Relaxed structures from a DFT study of these cases:
- cleavage on the (11-20) plane of Al2O3 (R-3c); corundum-type structure
- the (11-20) surface of Al2O3 (R-3c); corundum-type structure, cut between atomic planes 0.54 Å apart, with O outermost on both sides

They can include metastable forms, forms that only their symmetry keeps from distorting, and reference structures, such as a clean host or a free molecule. Many lattices were held, and may come from another functional. Learned potentials proposed many of the starting structures, and made any amorphous part.

A slab (28 Al and 42 O atoms), relaxed in r2SCAN with the first 16 atoms held:
70
Lattice="5.1259 0 0 0.7142 6.9555 0 0 0 30.1" pbc="T T F"
O 3.774 4.151 13.383
O 2.423 6.282 13.383
O 0.179 1.739 13.576
O 2.741 1.739 14.111
O 1.211 4.151 14.304
O 4.986 6.282 14.304
Al 4.188 1.031 15.033
Al 1.295 2.447 15.033
Al 4.545 4.508 15.033
Al 1.652 5.925 15.033
O 0.854 0.674 15.761
O 4.629 2.804 15.761
O 3.099 5.217 15.954
O 0.536 5.217 16.489
O 3.417 0.674 16.682
O 2.066 2.804 16.682
O 4.438 0.897 6.995
O 5.634 5.074 6.973
O 2.061 2.567 7.122
Al 1.068 1.091 7.522
Al 4.532 6.235 7.626
O 2.737 6.527 7.699
Al 1.836 4.321 7.765
Al 3.675 2.299 7.981
O 3.606 4.088 8.47
O 0.202 1.855 8.931
O 2.798 1.695 9.45
O 1.201 4.2 9.528
O 5.044 6.314 9.478
Al 4.451 4.47 10.083
Al 4.221 1.058 10.32
Al 1.346 2.442 10.256
Al 1.54 5.869 10.397
O 0.861 0.644 11.015
O 4.643 2.847 11.027
O 3.099 5.233 11.121
O 5.66 5.212 11.765
O 3.433 0.668 11.947
O 2.073 2.806 11.929
Al 3.872 2.459 12.649
Al 4.219 5.916 12.646
Al 1.638 1.033 12.659
Al 1.979 4.491 12.675
Al 1.622 1.014 17.39
Al 3.862 2.438 17.419
Al 1.995 4.511 17.406
Al 4.229 5.937 17.416
O 3.791 4.146 18.118
O 2.43 6.284 18.136
O 5.303 1.735 18.3
O 2.742 1.756 18.944
O 5 6.325 19.038
O 1.218 4.122 19.05
Al 1.183 2.392 19.668
Al 4.578 4.536 19.745
Al 1.703 5.92 19.809
Al 4.094 0.992 19.982
O 0.844 0.722 20.537
O 4.687 2.836 20.587
O 3.155 5.173 20.615
O 0.559 5.333 21.134
O 3.249 0.61 21.595
Al 4.032 5.777 22.084
Al 1.479 0.843 22.3
Al 4.175 2.757 22.439
O 2.38 3.049 22.366
Al 1.425 4.569 22.544
O 2.418 6.045 22.943
O 5.277 1.596 23.092
O 4.795 4.374 23.07

A slab (28 Al and 42 O atoms), relaxed in r2SCAN with the first 16 atoms held:
70
Lattice="5.1259 0 0 0.7142 6.9555 0 0 0 28.6" pbc="T T F"
O 0.854 0.674 12.655
O 4.629 2.804 12.655
O 3.099 5.217 12.848
O 0.536 5.217 13.383
O 3.417 0.674 13.576
O 2.066 2.804 13.576
Al 1.625 1.031 14.304
Al 3.858 2.447 14.304
Al 1.982 4.508 14.304
Al 4.215 5.925 14.304
O 3.774 4.151 15.033
O 2.423 6.282 15.033
O 0.179 1.739 15.226
O 2.741 1.739 15.761
O 1.211 4.151 15.954
O 4.986 6.282 15.954
O 2.714 1.598 6.241
O 2.233 4.378 6.262
O 4.982 6.048 6.389
Al 3.989 4.572 6.79
Al 1.612 2.76 6.893
Al 4.042 0.846 7.034
O 4.945 3.053 6.964
Al 1.47 5.779 7.25
O 0.686 0.614 7.739
O 3.123 5.335 8.2
O 2.126 2.838 8.746
O 0.593 5.175 8.719
O 3.408 0.724 8.797
Al 1.531 0.993 9.353
Al 4.266 5.922 9.526
Al 2.016 4.537 9.589
Al 3.746 2.393 9.667
O 3.782 4.123 10.285
O 2.436 6.326 10.296
O 5.305 1.756 10.391
O 2.74 1.735 11.033
O 1.228 4.146 11.217
O 4.994 6.283 11.199
Al 4.184 1.014 11.946
Al 1.299 2.438 11.916
Al 4.558 4.511 11.93
Al 1.667 5.937 11.92
Al 4.201 1.033 16.678
Al 1.31 2.459 16.689
Al 4.541 4.492 16.663
Al 1.656 5.915 16.692
O 0.871 0.668 17.392
O 4.637 2.806 17.41
O 3.097 5.212 17.575
O 5.662 5.234 18.218
O 3.425 0.646 18.323
O 2.079 2.848 18.312
Al 4.103 5.87 18.941
Al 1.659 1.059 19.019
Al 3.909 2.444 19.082
Al 1.888 4.47 19.256
O 3.765 4.201 19.812
O 0.236 1.697 19.89
O 2.483 6.316 19.863
O 2.766 1.857 20.408
O 1.043 4.091 20.87
Al 1.113 2.302 21.359
Al 4.399 4.323 21.575
O 5.302 6.53 21.644
Al 1.969 6.238 21.716
Al 3.632 1.094 21.818
O 4.624 2.57 22.22
O 1.876 0.9 22.347
O 3.071 5.076 22.368

A slab (28 Al and 42 O atoms), relaxed in r2SCAN with the first 16 atoms held:
70
Lattice="5.1259 0 0 0.7142 6.9555 0 0 0 28.6" pbc="T T F"
O 0.854 0.674 12.655
O 4.629 2.804 12.655
O 3.099 5.217 12.848
O 0.536 5.217 13.383
O 3.417 0.674 13.576
O 2.066 2.804 13.576
Al 1.625 1.031 14.304
Al 3.858 2.447 14.304
Al 1.982 4.509 14.304
Al 4.215 5.925 14.304
O 3.774 4.152 15.033
O 2.423 6.282 15.033
O 0.179 1.739 15.226
O 2.741 1.739 15.761
O 1.211 4.152 15.954
O 4.986 6.282 15.954
O 2.787 0.892 6.29
O 1.253 3.593 6.328
O 0.662 6.242 6.384
Al 2.37 6.547 6.885
Al 2.264 2.469 7.098
Al 5.143 4.56 7.1
Al 4.373 0.804 7.205
O 4.146 2.711 7.54
O 3.436 5.356 7.686
O 0.94 0.869 7.948
O 0.584 5.055 8.73
O 3.515 0.636 8.867
O 2.112 2.817 8.91
Al 3.887 2.443 9.466
Al 4.281 5.869 9.49
Al 1.65 1.058 9.592
Al 1.971 4.474 9.628
O 3.778 4.152 10.227
O 2.451 6.248 10.217
O 5.305 1.769 10.462
O 2.734 1.717 11.028
O 1.224 4.144 11.25
O 5.006 6.268 11.19
Al 4.181 1.027 11.915
Al 1.293 2.441 11.946
Al 4.549 4.512 11.922
Al 1.656 5.927 11.924
Al 4.184 1.028 16.685
Al 1.291 2.444 16.687
Al 4.547 4.514 16.663
Al 1.659 5.929 16.694
O 0.834 0.687 17.418
O 4.616 2.812 17.359
O 3.106 5.239 17.58
O 0.535 5.187 18.147
O 3.389 0.707 18.392
O 2.062 2.804 18.382
Al 3.869 2.482 18.981
Al 4.19 5.898 19.016
Al 1.559 1.086 19.119
Al 1.953 4.512 19.142
O 3.728 4.139 19.699
O 2.325 6.32 19.742
O 5.256 1.901 19.879
O 4.9 6.087 20.661
O 2.404 1.6 20.923
O 1.694 4.245 21.069
Al 1.467 6.152 21.404
Al 0.697 2.395 21.509
Al 3.576 4.487 21.51
Al 3.47 0.409 21.724
O 5.178 0.714 22.225
O 4.587 3.363 22.28
O 3.053 6.064 22.319

A slab (28 Al and 42 O atoms), relaxed in r2SCAN with the first 16 atoms held:
70
Lattice="5.1259 0 0 0.7142 6.9555 0 0 0 28.6" pbc="T T F"
O 0.854 0.674 12.655
O 4.629 2.804 12.655
O 3.099 5.217 12.848
O 0.536 5.217 13.383
O 3.417 0.674 13.576
O 2.066 2.804 13.576
Al 1.625 1.031 14.304
Al 3.858 2.447 14.304
Al 1.982 4.508 14.304
Al 4.215 5.925 14.304
O 3.774 4.151 15.033
O 2.423 6.282 15.033
O 0.179 1.739 15.226
O 2.741 1.739 15.761
O 1.211 4.151 15.954
O 4.986 6.282 15.954
O 2.741 1.739 6.252
O 1.165 4.168 6.505
O 5.032 6.265 6.505
Al 4.001 0.961 7.139
Al 1.482 2.517 7.139
Al 4.648 4.557 7.231
Al 1.549 5.877 7.231
O 0.847 0.695 7.795
O 4.636 2.782 7.795
O 3.099 5.217 8.022
O 0.536 5.217 8.725
O 3.399 0.668 8.851
O 2.084 2.81 8.851
Al 1.609 1.038 9.504
Al 3.874 2.44 9.504
Al 1.992 4.494 9.583
Al 4.205 5.94 9.583
O 3.778 4.154 10.263
O 2.42 6.279 10.263
O 0.179 1.739 10.449
O 2.741 1.739 11.008
O 1.214 4.149 11.216
O 4.983 6.285 11.216
Al 4.179 1.04 11.924
Al 1.304 2.437 11.924
Al 4.548 4.504 11.932
Al 1.649 5.93 11.932
Al 4.191 1.026 16.677
Al 1.292 2.452 16.677
Al 4.536 4.518 16.685
Al 1.661 5.915 16.685
O 0.857 0.671 17.393
O 4.626 2.807 17.393
O 3.099 5.217 17.601
O 0.536 5.217 18.16
O 3.42 0.676 18.346
O 2.063 2.802 18.346
Al 1.635 1.016 19.026
Al 3.848 2.462 19.026
Al 1.966 4.516 19.105
Al 4.231 5.918 19.105
O 3.756 4.145 19.758
O 2.441 6.288 19.758
O 0.179 1.739 19.884
O 2.741 1.739 20.587
O 1.204 4.173 20.813
O 4.993 6.26 20.813
Al 4.291 1.079 21.378
Al 1.192 2.399 21.378
Al 4.358 4.438 21.47
Al 1.839 5.995 21.47
O 0.808 0.69 22.104
O 4.675 2.787 22.104
O 3.099 5.217 22.356
